Relaxed structures: amorphous SiO2/HfO2 with an oxide layer of 50% Ho and 50% Tc

Each slab has the added oxide between SiO2 below and HfO2 above. Learned potentials melted, quenched and relaxed it. DFT then relaxed only its middle, for up to 12 steps.

A slab (Hf24Ho4O116Si24Tc4), relaxed in r2SCAN:
172
Lattice="10.5 0 0 0 10.5 0 0 0 31" pbc="T T F"
O 1.498 8.148 5.346
O 9.318 9.075 5.447
O 4.139 8.991 5.475
O 6.758 9.815 5.715
O 3.448 6.298 5.765
Si 2.994 7.885 5.949
Si 0.307 8.926 6.137
O 0.81 10.486 6.24
Si 5.265 9.789 6.401
Si 8.231 9.89 6.374
O 5.073 0.924 6.576
O 8.931 0.849 6.765
O 4.364 3.748 6.806
O 0.397 2.699 7.018
Si 3.603 5.219 7.026
Si 0.012 1.104 7.128
Si 4.455 2.186 7.413
O 2.082 4.79 7.457
O 2.952 1.601 7.611
O 2.825 8.132 7.556
O 10.45 8.149 7.555
O 5.263 8.869 7.779
O 8.076 9.159 7.807
Si 1.056 3.74 8.126
O 4.382 6.175 8.134
O 8.307 6.559 8.226
Si 4.171 7.804 8.415
Si 9.045 8.014 8.384
O 0.596 0.721 8.626
O 5.297 2.321 8.812
Si 2.056 1.378 8.944
O 6.665 4.502 8.927
O 10.365 4.466 8.933
O 1.793 2.925 9.353
Si 7.502 5.783 9.446
Si 5.605 3.625 9.789
O 9.48 8.499 9.874
O 4.087 7.628 10.029
O 2.727 0.462 10.082
O 4.535 4.766 10.287
O 6.437 6.689 10.257
Si 9.943 4.462 10.481
O 8.59 5.324 10.562
Si 4.892 6.344 10.77
O 6.209 2.924 11.093
O 9.692 2.996 11.131
Si 9.858 9.36 11.189
O 9.285 0.386 11.256
O 0.643 5.254 11.28
O 0.976 9.463 11.476
Si 2.332 10.388 11.558
Si 9.248 1.773 12.12
O 3.651 9.615 12.118
O 4.732 6.365 12.348
O 9.045 8.485 12.312
O 6.288 8.986 12.299
O 2.137 1.172 12.519
Si 6.255 2.441 12.639
O 5.415 1.021 12.741
O 7.823 2.012 12.821
Si 5.071 9.953 12.812
Si 0.814 5.058 12.857
Si 7.607 8.341 13.024
O 1.441 3.646 13.195
O 9.65 5.155 13.267
O 10.27 1.682 13.379
Si 1.333 2.063 13.615
O 5.759 3.57 13.65
O 7.407 6.869 13.661
O 1.534 6.189 13.751
Ho 5.438 5.661 14.22
O 7.769 9.476 14.233
O 4.917 9.587 14.432
Tc 9.026 5.764 14.837
O 3.681 7.372 14.98
O 1.949 1.942 15.077
Si 2.515 6.27 15.051
O 9.492 7.333 15.173
O 3.372 4.872 15.352
O 7.56 5.029 15.45
O 9.833 0.14 15.669
O 10.172 4.81 15.744
O 7.204 1.1 15.85
Tc 8.21 10.25 15.767
O 2.209 9.33 15.891
Tc 3.873 9.442 15.93
O 4.088 0.591 16.415
Ho 3.227 2.844 16.496
O 5.607 6.244 16.514
O 1.733 6.503 16.487
O 7.861 8.982 16.901
O 4.553 8.606 17.289
Ho 3.761 5.865 17.543
O 5.047 3.932 17.644
Hf 6.961 5.419 17.629
O 8.806 6.268 17.6
O 8.456 3.455 17.663
O 1.798 4.04 17.659
Hf 0.261 5.633 17.66
O 8.721 0.64 17.914
Tc 8.625 2.121 18.735
O 0.385 7.237 18.886
Ho 8.69 8.351 18.93
O 6.55 7.01 18.994
O 6.842 1.934 19.167
O 10.41 2.122 19.177
O 3.371 2.163 19.224
O 3.382 7.269 19.293
O 0.064 4.705 19.441
O 6.825 4.545 19.495
O 6.843 9.641 19.483
O 0.014 9.726 19.475
O 3.391 9.793 19.497
O 3.448 4.701 19.55
Hf 1.704 3.396 19.716
Hf 5.119 3.358 19.682
Hf 5.14 8.531 19.691
Hf 1.701 8.566 19.813
O 8.633 1.775 20.668
O 8.678 7.113 20.701
Hf 6.894 0.53 20.947
Hf 3.402 0.755 20.905
Hf 10.393 0.584 20.954
Hf 6.976 5.914 20.96
Hf 10.306 5.936 21.018
O 1.611 1.821 21.05
O 5.174 1.806 21.051
Hf 3.42 6.03 21.057
O 1.611 7.137 21.22
O 5.189 7.149 21.172
O 1.697 4.577 21.43
O 5.14 4.589 21.427
O 1.665 9.835 21.449
O 5.135 9.808 21.402
O 8.671 4.745 21.522
O 8.664 9.958 21.494
O 3.397 0.518 23.097
O 6.917 0.52 23.102
O 10.412 0.525 23.102
O 3.413 5.77 23.1
O 6.895 5.773 23.102
O 10.414 5.774 23.097
O 3.406 3.241 23.283
O 6.902 3.247 23.289
O 10.408 3.251 23.299
O 3.41 8.493 23.291
O 6.914 8.497 23.299
O 10.412 8.497 23.289
Hf 1.66 4.364 23.581
Hf 5.152 4.367 23.584
Hf 8.655 4.362 23.582
Hf 1.661 9.615 23.582
Hf 5.16 9.608 23.581
Hf 8.664 9.616 23.588
Hf 3.404 1.778 24.678
Hf 6.905 1.781 24.68
Hf 10.408 1.779 24.686
Hf 3.409 7.027 24.684
Hf 6.909 7.026 24.686
Hf 10.412 7.031 24.68
O 5.155 0.486 25.044
O 8.657 5.737 25.048
O 1.656 0.487 25.058
O 8.662 0.488 25.059
O 1.662 2.929 25.109
O 5.152 2.927 25.109
O 8.65 2.928 25.108
O 1.662 5.737 25.052
O 5.154 5.735 25.062
O 1.659 8.179 25.11
O 5.159 8.177 25.111
O 8.664 8.177 25.111

A slab (Hf24Ho4O116Si24Tc4), relaxed in r2SCAN:
172
Lattice="10.5 0 0 0 10.5 0 0 0 31" pbc="T T F"
O 9.98 6.447 5.295
O 8.835 9.25 5.316
O 1.002 4.284 5.641
O 8.344 1.584 5.722
Si 9.176 7.733 5.933
O 8.813 4.104 6.037
O 4.013 0.08 6.097
O 3.7 4.014 6.059
Si 10.143 5.045 6.136
O 7.734 7.048 6.126
O 5.351 8.254 6.089
Si 8.335 0.041 6.245
O 2.123 1.965 6.162
O 6.27 3.27 6.307
Si 2.203 3.553 6.467
O 1.362 9.98 6.521
Si 7.845 2.907 6.558
O 6.756 10.362 6.584
Si 2.582 0.539 6.749
O 5.545 5.747 6.677
Si 5.262 9.753 6.713
Si 6.294 7.138 6.807
Si 5.084 4.227 6.875
O 10.095 8.07 7.23
O 9.394 0.018 7.5
Si 0.196 9.522 7.586
O 10.331 5.324 7.738
O 1.98 3.914 8.055
O 7.871 2.614 8.173
O 2.798 0.661 8.348
O 4.989 9.603 8.3
O 4.756 4.007 8.444
O 6.611 7.559 8.354
Si 0.583 4.335 8.784
O 10.26 2.956 8.957
O 0.914 9.46 9.034
Si 6.081 8.842 9.23
Si 8.675 2.888 9.504
O 7.173 9.999 9.573
Si 2.055 10.473 9.621
Si 5.92 3.585 9.715
O 7.545 4.056 9.94
O 5.968 1.948 10.029
O 0.636 5.017 10.253
O 3.047 9.539 10.443
Si 7.092 0.825 10.524
O 8.528 1.613 10.487
O 1.489 1.113 10.632
O 5.378 8.346 10.593
O 5.264 4.381 10.96
Si 4.06 8.805 11.419
O 3.461 2.639 11.455
Si 0.426 4.773 11.849
Si 2.042 1.985 11.875
O 6.83 0.235 11.996
O 3.368 7.452 11.954
Si 4.383 3.769 12.145
O 1.096 3.323 12.234
O 9.403 4.684 12.383
O 1.191 5.988 12.609
O 4.447 9.84 12.605
O 3.496 4.937 12.815
Si 2.732 6.354 12.931
Si 5.945 10.158 13.233
O 2.099 1.312 13.309
O 5.21 3.184 13.374
O 7.792 2.862 13.518
Si 8.837 4.097 13.83
O 6.284 8.782 13.984
O 1.071 9.167 14.053
Si 6.376 2.474 14.242
O 5.998 0.898 14.294
O 2.997 6.904 14.431
Ho 1.477 2.807 14.703
O 10.073 3.597 14.71
O 8.024 5.223 14.705
Ho 4.882 7.761 15.217
O 0.555 6.731 15.336
Tc 1.569 9.898 15.466
O 0.767 0.934 15.626
O 3.336 9.735 15.62
O 8.19 10.148 15.58
O 6.402 3.08 15.748
O 2.345 4.722 15.774
O 3.447 2.19 15.895
Tc 1.894 6.319 16.238
Hf 7.049 4.837 16.365
O 5.649 6.168 16.544
O 1.036 8.899 16.747
O 5.819 9.151 16.823
O 3.311 7.342 16.887
Tc 7.568 9.413 16.935
O 8.299 7.905 17.08
Tc 3.506 2.378 17.597
O 1.238 6.126 17.825
O 2.191 0.574 17.9
O 4.558 3.743 17.859
O 1.917 3.003 17.951
Ho 3.586 9.369 18.036
O 4.639 0.988 18.114
O 7.778 4.989 18.192
O 8.029 10.436 18.286
Ho 4.831 5.969 18.93
O 3.111 7.615 19.518
Hf 1.441 1.233 19.634
O 10.113 2.288 19.6
O 2.984 5.029 19.65
O 5.292 9.328 19.552
O 10.31 4.985 19.727
Hf 8.499 6.062 19.716
O 6.688 7.044 19.684
O 10.064 7.484 19.668
O 3.342 2.264 19.808
Hf 8.632 0.951 20.047
O 6.706 1.781 19.954
Hf 1.412 6.227 20.005
Hf 4.852 0.796 20.266
O 2.869 10.313 20.279
O 0.017 10.358 20.258
O 5.221 4.559 20.684
O 8.249 4.604 21.107
Hf 6.497 8.501 21.135
O 8.148 9.801 21.068
Hf 10.246 3.621 21.204
Hf 3.244 3.741 21.195
Hf 9.956 8.672 21.232
Hf 6.666 3.354 21.278
Hf 3.408 8.66 21.278
O 1.432 2.273 21.559
O 1.457 4.85 21.596
O 1.427 7.717 21.608
O 8.559 2.135 21.723
O 4.892 7.332 21.733
O 8.39 7.357 21.689
O 4.888 2.256 21.79
O 5.017 9.983 21.82
O 3.169 3.344 23.358
O 6.673 3.348 23.36
O 10.17 3.345 23.354
O 3.184 8.597 23.365
O 6.679 8.599 23.37
O 10.175 8.594 23.367
O 10.175 0.82 23.549
O 3.175 0.821 23.555
O 6.675 0.825 23.561
O 3.175 6.074 23.552
O 6.675 6.075 23.56
O 10.175 6.073 23.553
Hf 1.424 1.939 23.839
Hf 4.924 1.939 23.846
Hf 8.426 1.94 23.843
Hf 1.426 7.19 23.848
Hf 4.926 7.191 23.852
Hf 8.426 7.193 23.853
Hf 3.171 4.604 24.939
Hf 6.673 4.604 24.944
Hf 10.173 4.603 24.937
Hf 3.176 9.855 24.947
Hf 10.177 9.857 24.945
Hf 6.676 9.857 24.951
O 1.422 3.314 25.308
O 4.922 3.314 25.313
O 8.424 3.315 25.311
O 1.428 8.565 25.316
O 4.927 8.567 25.321
O 8.427 8.566 25.325
O 1.423 0.507 25.37
O 4.923 0.507 25.375
O 8.43 0.508 25.372
O 1.424 5.753 25.368
O 4.921 5.753 25.375
O 8.426 5.754 25.372

A slab (Hf24Ho4O116Si24Tc4), relaxed in r2SCAN:
172
Lattice="10.5 0 0 0 10.5 0 0 0 31" pbc="T T F"
O 6.786 10.088 5.323
O 9.535 0.22 5.529
O 4.285 0.281 5.516
O 1.712 0.873 5.452
O 4.627 8.132 5.583
O 4.343 5.45 5.83
O 7.779 2.079 5.883
O 3.583 2.873 5.875
O 2.183 6.984 5.898
Si 5.308 9.598 5.934
Si 8.001 0.454 6.061
Si 3.167 1.306 6.084
O 9.868 6.897 6.207
Si 0.483 0.132 6.263
Si 3.774 6.914 6.294
O 8.024 4.979 6.474
O 0.832 9.074 6.537
Si 4.42 4.039 6.658
Si 0.841 7.464 6.686
Si 7.532 3.424 6.806
O 5.934 3.531 6.865
Si 8.569 6.41 7.097
O 7.524 7.674 7.339
O 5.565 9.463 7.531
O 7.997 10.326 7.59
O 0.487 0.898 7.71
O 3.092 1.121 7.689
O 3.866 6.94 7.939
Si 7.041 9.083 8.092
O 8.294 2.97 8.158
O 3.903 4.361 8.172
O 1.005 6.893 8.21
O 9.058 6.115 8.607
Si 1.804 0.98 8.655
Si 3.947 5.738 9.045
O 10.388 4.283 9.182
Si 0.087 5.911 9.179
O 2.041 9.926 9.264
O 5.55 5.848 9.38
Si 8.894 3.643 9.52
O 7.156 9.013 9.703
O 1.579 1.914 9.911
O 3.116 5.386 10.341
O 7.71 4.603 10.435
O 9.16 2.648 10.729
Si 6.391 5.577 10.706
O 0.537 6.201 10.701
Si 2.261 9.544 10.793
O 2.414 7.953 11.044
Si 7.478 8.418 11.17
O 6.743 6.997 11.335
O 9.045 8.108 11.445
O 3.672 10.208 11.444
Ho 0.409 1.73 11.712
Si 3.68 4.836 11.789
O 5.319 4.947 11.783
Si 1.556 6.825 11.828
O 1.245 10.19 11.857
O 3.321 3.418 12.372
O 6.963 9.35 12.415
Ho 8.714 3.838 12.647
O 2.629 5.835 12.641
O 0.309 3.611 12.907
Si 9.445 7.364 12.884
O 8.932 1.646 13.038
O 8.835 5.907 13.037
O 0.571 7.378 12.975
Tc 3.148 0.184 13.156
O 1.966 1.442 13.587
O 4.606 0.794 13.707
Ho 2.055 3.697 14.041
O 8.826 8.366 14.023
Si 7.454 9.214 13.969
O 2.849 9.298 14.027
Si 8.514 1.444 14.556
O 7.622 0.103 14.737
O 6.28 8.415 14.825
O 7.618 2.709 15.112
O 5.33 5.9 15.252
O 9.926 1.368 15.415
O 1.966 5.431 15.464
O 3.473 2.604 15.758
Tc 6.228 7.065 16.057
O 7.762 6.458 16.271
O 3.912 10.393 16.288
Tc 4.062 1.441 16.902
Si 9.895 1.784 16.983
O 9.329 3.287 17.137
Tc 2.025 5.954 17.124
Hf 7.371 3.066 17.165
O 1.704 7.621 17.239
O 5.766 1.686 17.444
O 8.534 0.946 17.529
O 5.318 7.478 17.482
O 7.492 8.882 17.599
O 6.401 4.621 17.707
O 3.535 5.525 17.741
O 0.647 1.36 17.827
O 0.799 5.025 17.924
O 3.114 1.522 18.273
Si 8.353 10.001 18.277
O 9.674 9.593 19.15
Ho 6.054 8.486 19.416
O 7.396 2.957 19.488
O 4.758 10.328 19.573
O 7.393 10.4 19.602
O 4.849 3.055 19.732
O 10.094 3.207 19.744
Hf 6.143 4.707 19.726
O 9.94 6.645 19.701
O 1.968 6.681 19.748
Hf 0.917 1.58 19.822
O 2.061 3.296 19.764
O 7.043 6.537 19.754
O 1.794 10.096 19.803
Hf 0.686 8.325 19.997
Hf 5.895 1.395 20.111
Hf 0.65 4.928 20.083
O 4.5 5.162 20.902
O 4.421 8.248 20.925
O 9.827 1.198 21.127
Hf 3.366 10.117 21.113
Hf 8.681 3.078 21.172
Hf 3.421 3.195 21.198
Hf 8.517 6.639 21.155
Hf 3.273 6.686 21.264
Hf 8.647 10.058 21.27
O 7.222 4.692 21.549
O 9.704 4.905 21.519
O 9.835 8.426 21.489
O 4.526 1.367 21.571
O 2.063 1.457 21.599
O 7.273 8.455 21.566
O 7.28 1.391 21.677
O 2.003 4.9 21.71
O 1.973 8.4 21.692
O 3.157 3.14 23.318
O 8.408 3.136 23.314
O 3.158 6.639 23.316
O 8.407 6.635 23.314
O 3.157 10.137 23.317
O 8.406 10.134 23.315
O 0.629 3.136 23.513
O 5.88 3.135 23.511
O 0.629 6.638 23.511
O 5.878 6.635 23.51
O 0.629 10.138 23.512
O 5.878 10.136 23.51
Hf 1.741 1.387 23.801
Hf 6.991 1.386 23.797
Hf 1.742 4.889 23.8
Hf 6.992 4.886 23.797
Hf 1.743 8.388 23.799
Hf 6.991 8.386 23.797
Hf 4.406 3.136 24.902
Hf 9.654 3.135 24.9
Hf 4.405 6.635 24.9
Hf 9.654 6.635 24.9
Hf 4.406 10.135 24.901
Hf 9.656 10.135 24.901
O 0.3 1.385 25.324
O 3.108 1.389 25.275
O 5.55 1.385 25.323
O 8.357 1.388 25.272
O 0.299 4.886 25.322
O 3.108 4.892 25.276
O 5.55 4.885 25.322
O 8.358 4.887 25.273
O 0.3 8.386 25.324
O 3.108 8.389 25.276
O 5.551 8.385 25.32
O 8.358 8.386 25.272

A slab (Hf24Ho4O116Si24Tc4), relaxed in r2SCAN:
172
Lattice="10.5 0 0 0 10.5 0 0 0 31" pbc="T T F"
O 10.209 9.089 5.436
O 7.659 10.104 5.426
O 9.969 1.146 5.523
O 5.818 1.536 5.541
O 5.078 9.391 5.501
O 4.571 6.675 5.617
O 2.568 8.235 5.636
O 1.618 2.688 5.786
Si 6.171 0 6.002
O 4.926 4.071 5.988
O 2.42 5.132 6.027
Si 9.177 10.267 5.956
Si 4.148 8.184 6.09
O 7.561 3.459 6.176
Si 1.2 8.951 6.15
O 1.77 10.483 6.162
Si 0.911 1.338 6.292
Si 6.017 2.934 6.38
Si 4.015 5.354 6.405
Si 1.333 4.062 6.621
O 10.188 4.301 6.628
Si 8.727 3.839 7.265
O 0.701 8.116 7.454
O 6.209 0.022 7.632
O 9.097 10.41 7.596
O 4.386 8.223 7.713
O 0.667 1.459 7.892
O 5.759 2.565 7.951
O 4.184 5.686 8.014
O 1.819 3.884 8.142
O 8.077 5.046 8.126
O 8.884 2.545 8.238
Si 9.695 1.157 8.482
Si 5.887 1.155 8.742
Si 4.749 7.035 8.773
O 6.361 6.863 8.983
O 9.438 7.209 8.967
Si 0.97 7.788 8.989
Si 8.054 6.347 9.124
O 1.616 6.356 9.339
O 4.441 0.904 9.456
Si 2.05 4.709 9.544
O 7.014 1.068 9.877
O 9.758 0.762 10.03
O 1.003 8.821 10.187
O 4.256 7.613 10.258
O 3.381 4.897 10.41
O 1.083 3.921 10.618
O 8.026 5.77 10.655
Si 3.96 0.894 11.011
O 2.597 1.734 11.155
O 6.259 9.423 11.306
Si 6.711 0.518 11.376
O 3.665 9.848 11.443
Si 4.812 8.692 11.467
Si 9.69 0.856 11.647
O 9.205 7.977 11.568
Si 0.162 8.63 11.617
Si 1.48 2.784 11.728
O 5.336 1.291 11.866
Ho 3.112 6.328 11.973
Si 8.473 6.542 11.997
O 8.123 0.777 12.132
O 0.049 2.129 12.128
O 0.015 10.089 12.238
O 1.111 7.574 12.466
O 9.714 5.729 12.741
O 4.615 7.73 12.738
O 7.254 6.793 12.96
O 2.19 3.344 13.056
O 4.025 5.196 13.61
Si 0.31 6.555 13.592
O 1.597 5.635 13.902
Si 2.694 4.418 14.149
Ho 5.808 6.5 14.427
O 6.855 4.497 14.73
O 10.162 7.432 14.732
O 2.143 10.186 14.799
O 8.203 2.153 14.925
O 2.779 3.807 15.598
O 7.662 7.491 15.631
Tc 7.507 3.357 15.867
O 4.751 7.913 15.989
O 10.128 9.525 16.09
Tc 2.317 0.358 16.33
O 3.685 1.395 16.3
O 2.269 6.972 16.329
Tc 9.172 7.998 16.313
O 4.904 5.528 16.428
O 8.641 4.236 16.741
O 6.018 2.942 16.798
O 0.911 1.267 16.855
Tc 3.775 6.917 17.048
Hf 4.085 3.632 17.107
O 9.846 6.791 17.236
O 2.495 9.614 17.514
O 8.441 1.64 17.582
O 8.427 9 17.69
Hf 9.679 0.259 17.771
O 3.215 5.256 18.102
O 3.744 7.697 18.61
O 3.458 2.72 18.68
O 0.981 0.185 19.537
O 8.994 0.09 19.638
O 6.305 0.132 19.749
Ho 7.664 1.959 19.726
O 6.305 3.809 19.723
O 8.958 3.826 19.727
O 8.986 6.962 19.736
O 1.306 7.122 19.747
O 6.355 6.949 19.776
O 3.53 0.103 19.932
O 1.247 3.611 19.875
Hf 2.239 5.341 19.934
Ho 7.649 8.809 19.914
Hf 2.344 8.966 19.893
Hf 2.369 1.783 20.066
Hf 7.771 5.379 20.195
O 3.943 5.332 20.957
O 3.778 8.466 21.163
Hf 10.215 0.137 21.319
Hf 5.107 0.169 21.25
Hf 5.183 3.612 21.339
Hf 10.222 3.614 21.315
Hf 5.162 7.088 21.339
Hf 10.279 7.141 21.293
O 9.149 1.883 21.448
O 3.855 2.103 21.373
O 9.172 8.863 21.54
O 1.209 8.983 21.636
O 6.357 1.893 21.749
O 1.181 5.418 21.742
O 9.131 5.397 21.719
O 1.162 1.795 21.762
O 6.43 5.346 21.836
O 6.292 8.869 21.769
O 0.017 0.132 23.434
O 5.267 0.131 23.435
O 0.014 3.628 23.431
O 5.265 3.63 23.435
O 0.019 7.131 23.433
O 5.268 7.128 23.434
O 2.545 0.13 23.631
O 7.794 0.129 23.638
O 2.542 3.63 23.633
O 7.793 3.629 23.63
O 2.546 7.128 23.632
O 7.795 7.129 23.628
Hf 1.432 1.878 23.916
Hf 6.682 1.879 23.92
Hf 1.432 5.379 23.918
Hf 6.681 5.379 23.917
Hf 1.434 8.879 23.917
Hf 6.683 8.879 23.919
Hf 4.019 0.129 25.02
Hf 9.272 0.128 25.022
Hf 4.017 3.629 25.022
Hf 9.269 3.628 25.018
Hf 4.02 7.127 25.021
Hf 9.268 7.128 25.019
O 0.067 1.88 25.391
O 2.874 1.879 25.444
O 5.315 1.881 25.393
O 8.126 1.881 25.446
O 0.064 5.378 25.389
O 2.873 5.38 25.446
O 5.315 5.378 25.391
O 8.123 5.379 25.442
O 0.066 8.88 25.39
O 2.875 8.88 25.443
O 5.316 8.877 25.392
O 8.125 8.876 25.445

A slab (Hf24Ho4O116Si24Tc4), relaxed in r2SCAN:
172
Lattice="10.5 0 0 0 10.5 0 0 0 31" pbc="T T F"
O 7.376 3.233 5.156
O 6.539 0.26 5.564
Si 7.037 1.801 5.941
O 9.09 5.178 6.056
O 6.461 5.6 6.11
Si 7.638 4.477 6.197
O 8.537 1.467 6.469
O 10.352 9.984 6.526
O 4.227 7.091 6.57
O 6.605 8.215 6.629
O 0.634 2.072 6.749
O 5.668 2.308 6.681
O 10.481 7.232 6.784
Si 6.073 9.755 6.781
Si 5.798 6.813 6.939
O 4.453 9.65 6.918
Si 9.944 0.983 7.056
O 3.15 3.108 7.146
O 2.06 8.692 7.051
O 0.946 4.693 7.158
Si 10.15 5.696 7.182
Si 0.469 8.68 7.301
Si 3.575 8.362 7.388
Si 1.544 3.213 7.487
O 7.687 3.846 7.695
Si 4.573 2.698 7.807
O 6.627 10.364 8.196
O 5.784 6.479 8.546
O 9.738 0.863 8.656
O 5.279 3.87 8.722
O 9.519 5.755 8.675
O 4.537 1.378 8.763
O 0.088 8.867 8.883
O 3.736 7.984 8.977
O 1.504 2.949 9.075
Si 6.876 3.673 9.079
Si 5.978 0.838 9.328
O 6.959 2.124 9.571
Si 4.607 6.79 9.635
Si 0.095 10.345 9.616
O 1.627 0.493 9.782
O 3.654 5.541 10.064
Si 8.842 5.753 10.119
O 7.59 4.655 10.155
Si 1.789 2.035 10.38
O 8.088 7.173 10.377
O 5.702 0.082 10.727
O 3.115 2.903 10.911
O 5.42 7.278 10.946
O 9.868 10.351 11.046
Si 3.21 4.496 11.234
O 9.955 5.503 11.229
Si 6.942 7.508 11.441
O 0.803 1.976 11.664
O 1.915 5.02 11.973
O 7.16 8.921 12.096
Si 0.063 0.643 12.315
O 4.57 4.591 12.256
O 0.977 7.469 12.312
Si 6.109 10.175 12.262
Si 0.567 5.891 12.384
O 7.152 3.505 12.621
O 7.096 6.29 12.61
O 6.895 0.901 12.924
O 1.161 10.1 12.866
Tc 6.19 4.791 12.984
O 4.898 9.671 13.17
O 9.458 1.181 13.336
Si 1.317 8.594 13.494
O 0 5.48 13.804
O 2.855 8.346 13.935
Si 8.035 0.958 14.102
Si 4.305 8.843 14.485
O 6.03 4.803 14.65
O 0.326 8.401 14.722
O 5.229 7.5 14.763
O 8.074 10.034 14.854
O 7.669 2.171 15.105
O 1.139 1.135 15.188
Ho 10.137 6.613 15.542
O 8.073 7.406 15.736
O 4.257 9.736 15.806
O 2.301 4.54 15.874
O 4.683 3.106 16.104
Hf 6.306 6.668 16.238
Hf 7.982 9.385 16.695
Tc 0.791 1.036 16.821
Hf 6.855 2.522 16.934
Tc 3.592 4.204 16.896
O 7.077 4.82 16.987
O 9.833 0.039 17.069
O 6.783 0.393 17.098
O 4.477 5.687 17.129
O 1.229 7.653 17.223
O 0.461 2.607 17.349
O 6.322 8.136 17.549
O 2.253 0.5 17.604
O 9.934 5.849 17.578
Ho 4.596 10.432 17.813
O 8.351 2.861 18.174
O 9.121 8.31 18.226
O 2.971 3.499 18.335
O 5.507 2.17 18.368
Hf 8.551 4.888 18.464
Tc 0.27 7.836 18.615
O 4.304 9.056 19.435
O 0.864 9.242 19.355
O 7.404 6.012 19.671
Ho 5.596 7.379 19.721
O 3.997 6.056 19.831
O 0.534 6.657 19.872
O 7.389 0.7 20.031
O 3.928 0.91 19.969
O 0.615 1.256 20.046
Ho 9.094 2.132 20.171
O 9.512 4.331 20.291
Hf 5.74 2.051 20.371
Hf 2.399 2.211 20.41
O 4.245 3.273 20.965
O 7.19 3.315 20.964
O 1.794 4 21.032
O 9.347 9.106 21.267
O 5.97 8.804 21.404
Hf 4.09 9.874 21.352
Hf 3.746 5.148 21.466
Hf 7.52 5.174 21.528
Hf 0.459 5.398 21.521
Hf 0.54 10.193 21.511
O 2.245 9.183 21.561
Hf 7.613 10.003 21.619
O 5.703 5.989 21.921
O 5.655 0.852 22.021
O 9.211 1.044 22.069
O 2.205 1.209 22.064
O 9.167 6.196 22.098
O 2.16 6.307 22.088
O 0.458 5.042 23.683
O 3.952 5.043 23.682
O 7.455 5.047 23.677
O 0.452 10.293 23.68
O 3.961 10.294 23.678
O 7.451 10.295 23.68
O 0.453 2.318 23.88
O 3.957 2.318 23.874
O 7.455 2.323 23.865
O 0.457 7.567 23.876
O 3.955 7.57 23.872
O 7.454 7.57 23.873
Hf 2.204 1.205 24.163
Hf 5.707 1.202 24.163
Hf 9.202 1.205 24.164
Hf 2.205 6.453 24.168
Hf 5.703 6.455 24.163
Hf 9.204 6.456 24.163
Hf 0.454 3.791 25.267
Hf 3.956 3.787 25.265
Hf 7.454 3.789 25.259
Hf 0.455 9.039 25.263
Hf 3.956 9.039 25.263
Hf 7.454 9.04 25.264
O 2.204 5.081 25.642
O 5.703 5.08 25.633
O 9.203 5.083 25.635
O 2.205 10.332 25.632
O 5.704 10.331 25.639
O 9.199 10.332 25.636
O 2.206 2.64 25.691
O 5.709 2.638 25.688
O 9.2 2.641 25.691
O 2.206 7.891 25.691
O 5.703 7.889 25.69
O 9.204 7.891 25.689
